Relaxed structures from a DFT study of H2O adsorbed on Al/Ni-terminated NiAl(110) precovered with 10.7 O per nm²

They can include metastable forms and reference structures, such as a clean host or a free molecule. Learned potentials proposed many of the starting structures, and made any amorphous part.

A slab (Al32H2Ni32O11), relaxed in rev-vdW-DF2 with the first 32 atoms held:
77
Lattice="9.9787 0 0 -3.3262 9.408 0 0 0 22.5" pbc="T T F"
Ni 0 0 6
Al 2.495 0 6
Ni 4.989 0 6
Al 7.484 0 6
Al -0.832 2.352 6
Ni 1.663 2.352 6
Al 4.158 2.352 6
Ni 6.652 2.352 6
Ni -1.663 4.704 6
Al 0.832 4.704 6
Ni 3.326 4.704 6
Al 5.821 4.704 6
Al -2.495 7.056 6
Ni 0 7.056 6
Al 2.495 7.056 6
Ni 4.989 7.056 6
Al 0.832 1.176 8.037
Ni 3.326 1.176 8.037
Al 5.821 1.176 8.037
Ni 8.316 1.176 8.037
Ni 0 3.528 8.037
Al 2.495 3.528 8.037
Ni 4.989 3.528 8.037
Al 7.484 3.528 8.037
Al -0.832 5.88 8.037
Ni 1.663 5.88 8.037
Al 4.158 5.88 8.037
Ni 6.653 5.88 8.037
Ni -1.663 8.232 8.037
Al 0.832 8.232 8.037
Ni 3.326 8.232 8.037
Al 5.821 8.232 8.037
Al 2.49 0.003 10.025
Al 9.142 2.355 10.047
Al 0.843 4.736 9.971
Al 5.813 4.709 10.02
Al 2.5 7.052 10.004
Al 4.131 9.386 9.971
Ni 4.946 0.008 10.12
Ni 1.676 2.326 10.105
Al 4.157 2.348 10.068
Ni 6.628 2.388 10.121
Ni 3.354 4.679 10.073
Ni 8.273 4.715 10.12
Ni 5.022 7.038 10.073
Al -2.491 7.059 10.068
Ni -0.022 7.093 10.12
Ni -3.298 9.405 10.105
Ni 8.19 1.04 11.808
Ni 0.086 3.692 11.809
Ni 1.643 5.864 11.832
Ni 3.335 8.256 11.833
Ni 3.296 1.139 11.912
Ni 4.982 3.596 11.903
Ni 6.586 5.865 11.902
Ni -1.638 8.273 11.913
Al 5.83 1.164 12.425
Al 2.458 3.562 12.368
Al -0.817 5.877 12.426
Al 5.778 8.255 12.369
Al 0.54 1.383 12.924
Al 7.729 3.355 12.87
Al 1.108 8.037 13.078
O 4.533 0.347 13.322
O 2.112 2.056 13.258
O 6.156 2.7 13.277
O 3.718 4.376 13.306
O 7.822 5.057 13.277
O 5.429 6.795 13.306
O -0.479 7.371 13.324
O -2.898 9.085 13.258
O 9.12 2.371 13.387
O 2.492 7.059 13.612
Al 3.917 6.05 13.701
O 4.443 5.68 15.549
H 4.464 4.702 15.619
H 5.372 5.986 15.618

A slab (Al32H2Ni32O11), relaxed in rev-vdW-DF2 with the first 32 atoms held:
77
Lattice="9.9787 0 0 -3.3262 9.408 0 0 0 22.5" pbc="T T F"
Ni 0 0 6
Al 2.495 0 6
Ni 4.989 0 6
Al 7.484 0 6
Al -0.832 2.352 6
Ni 1.663 2.352 6
Al 4.158 2.352 6
Ni 6.652 2.352 6
Ni -1.663 4.704 6
Al 0.832 4.704 6
Ni 3.326 4.704 6
Al 5.821 4.704 6
Al -2.495 7.056 6
Ni 0 7.056 6
Al 2.495 7.056 6
Ni 4.989 7.056 6
Al 0.832 1.176 8.037
Ni 3.326 1.176 8.037
Al 5.821 1.176 8.037
Ni 8.316 1.176 8.037
Ni 0 3.528 8.037
Al 2.495 3.528 8.037
Ni 4.989 3.528 8.037
Al 7.484 3.528 8.037
Al -0.832 5.88 8.037
Ni 1.663 5.88 8.037
Al 4.158 5.88 8.037
Ni 6.653 5.88 8.037
Ni -1.663 8.232 8.037
Al 0.832 8.232 8.037
Ni 3.326 8.232 8.037
Al 5.821 8.232 8.037
Al 0.857 4.721 9.967
Al 5.828 4.7 10.024
Al 2.49 7.06 10.005
Al -0.825 9.4 10.021
Al 4.148 9.379 9.966
Ni 4.96 0.025 10.075
Al -0.826 2.348 10.051
Ni 1.686 2.316 10.119
Al 4.157 2.355 10.066
Ni 6.64 2.379 10.105
Ni 3.373 4.7 10.123
Ni 8.287 4.708 10.106
Ni 5.012 7.016 10.122
Al -2.494 7.056 10.07
Ni -0.031 7.072 10.079
Ni -3.287 9.396 10.114
Ni 8.218 1.016 11.81
Ni 0.117 3.674 11.811
Ni 1.638 5.85 11.829
Ni 3.348 8.266 11.828
Ni 3.321 1.113 11.902
Ni 5.026 3.558 11.909
Ni 6.638 5.835 11.909
Ni -1.589 8.247 11.912
Al 5.835 1.137 12.373
Al 2.482 3.546 12.417
Al -0.782 5.875 12.411
Al 5.805 8.235 12.41
Al 0.578 1.36 12.892
Al 7.766 3.32 12.925
Al 3.902 6.059 12.981
O 4.562 0.332 13.312
O 2.15 2.019 13.273
O 6.201 2.635 13.268
O 3.792 4.352 13.305
O 7.886 5.025 13.264
O 5.473 6.737 13.304
O -0.432 7.338 13.341
O -2.844 9.063 13.256
O -0.817 2.335 13.401
O 2.522 7.035 13.561
Al 1.098 8.052 13.687
O 1.122 8.364 15.619
H 1.08 9.335 15.741
H 1.922 8.039 16.072

A slab (Al32H2Ni32O11), relaxed in rev-vdW-DF2 with the first 32 atoms held:
77
Lattice="9.9787 0 0 -3.3262 9.408 0 0 0 22.5" pbc="T T F"
Ni 0 0 6
Al 2.495 0 6
Ni 4.989 0 6
Al 7.484 0 6
Al -0.832 2.352 6
Ni 1.663 2.352 6
Al 4.158 2.352 6
Ni 6.652 2.352 6
Ni -1.663 4.704 6
Al 0.832 4.704 6
Ni 3.326 4.704 6
Al 5.821 4.704 6
Al -2.495 7.056 6
Ni 0 7.056 6
Al 2.495 7.056 6
Ni 4.989 7.056 6
Al 0.832 1.176 8.037
Ni 3.326 1.176 8.037
Al 5.821 1.176 8.037
Ni 8.316 1.176 8.037
Ni 0 3.528 8.037
Al 2.495 3.528 8.037
Ni 4.989 3.528 8.037
Al 7.484 3.528 8.037
Al -0.832 5.88 8.037
Ni 1.663 5.88 8.037
Al 4.158 5.88 8.037
Ni 6.653 5.88 8.037
Ni -1.663 8.232 8.037
Al 0.832 8.232 8.037
Ni 3.326 8.232 8.037
Al 5.821 8.232 8.037
Al 7.525 0.045 9.921
Al 0.81 4.641 9.936
Al -0.821 2.345 9.978
Al -2.494 7.053 10.037
Ni 1.692 2.318 10.134
Al 4.169 2.351 10.066
Ni 6.637 2.38 10.142
Ni 3.385 4.709 10.129
Al 5.806 4.703 10.055
Ni 4.976 7.044 10.067
Ni 0.02 7.061 10.129
Al 2.505 7.051 10.07
Ni -3.255 9.366 10.114
Al -0.796 9.395 10.059
Ni 1.665 9.394 10.115
Ni 8.266 4.72 10.155
Ni 8.398 1.179 11.797
Ni 1.545 5.55 11.808
Ni 3.542 8.425 11.775
Ni 3.506 1.071 11.922
Ni 0.067 3.427 11.861
Ni 6.681 5.864 11.905
Ni -1.597 8.156 11.918
Ni 5.019 3.514 11.954
Al 0.918 1.142 12.369
Al 7.557 3.507 12.421
Al -0.849 5.778 12.378
Al 4.008 5.944 12.616
Al 1.099 7.996 12.721
O 2.557 6.965 12.989
Al 5.673 8.407 13.05
Al 6.2 1.027 13.167
Al 2.234 3.618 13.169
O 2.281 1.872 13.259
O 3.814 4.351 13.344
O 5.502 6.677 13.26
O -0.377 7.223 13.284
O -2.732 9.071 13.313
O 4.688 0.201 13.382
O 6.295 2.743 13.407
O -1.075 4.278 13.379
O 7.664 0.083 13.545
H 0.171 4.11 14.403
O 1.147 4.023 14.722
H 1.181 3.401 15.472

A slab (Al32Ni32O10), relaxed in rev-vdW-DF2 with the first 32 atoms held:
74
Lattice="9.9787 0 0 -3.3262 9.408 0 0 0 22.5" pbc="T T F"
Ni 0 0 6
Al 2.495 0 6
Ni 4.989 0 6
Al 7.484 0 6
Al -0.832 2.352 6
Ni 1.663 2.352 6
Al 4.158 2.352 6
Ni 6.652 2.352 6
Ni -1.663 4.704 6
Al 0.832 4.704 6
Ni 3.326 4.704 6
Al 5.821 4.704 6
Al -2.495 7.056 6
Ni 0 7.056 6
Al 2.495 7.056 6
Ni 4.989 7.056 6
Al 0.832 1.176 8.037
Ni 3.326 1.176 8.037
Al 5.821 1.176 8.037
Ni 8.316 1.176 8.037
Ni 0 3.528 8.037
Al 2.495 3.528 8.037
Ni 4.989 3.528 8.037
Al 7.484 3.528 8.037
Al -0.832 5.88 8.037
Ni 1.663 5.88 8.037
Al 4.158 5.88 8.037
Ni 6.653 5.88 8.037
Ni -1.663 8.232 8.037
Al 0.832 8.232 8.037
Ni 3.326 8.232 8.037
Al 5.821 8.232 8.037
Al 2.494 0 10.022
Al 7.484 0.001 9.97
Al -0.832 2.352 10.024
Al 0.831 4.704 9.97
Al 5.821 4.704 10.022
Al 2.494 7.056 10.025
Ni 4.953 0.014 10.105
Ni 1.688 2.324 10.105
Al 4.158 2.352 10.065
Ni 6.627 2.381 10.105
Ni 3.361 4.691 10.105
Ni 8.28 4.719 10.105
Ni 5.013 7.027 10.105
Al -2.495 7.056 10.065
Ni -0.025 7.085 10.105
Ni -3.292 9.394 10.105
Ni 8.257 1.095 11.815
Ni 0.057 3.611 11.816
Ni 1.603 5.796 11.815
Ni 3.385 8.317 11.814
Ni 3.299 1.139 11.904
Ni 5.016 3.566 11.904
Ni 6.625 5.842 11.904
Ni -1.638 8.271 11.904
Al 5.85 1.156 12.413
Al 2.464 3.549 12.413
Al -0.803 5.859 12.413
Al 5.791 8.254 12.412
Al 0.554 1.372 13.082
Al 7.76 3.333 13.083
Al 3.88 6.076 13.079
Al 1.107 8.037 13.078
O 4.536 0.345 13.287
O 2.139 2.04 13.289
O 6.176 2.664 13.289
O 3.779 4.359 13.288
O 7.862 5.05 13.289
O 5.464 6.744 13.286
O -0.477 7.369 13.287
O -2.875 9.063 13.289
O -0.832 2.353 13.543
O 2.494 7.056 13.541
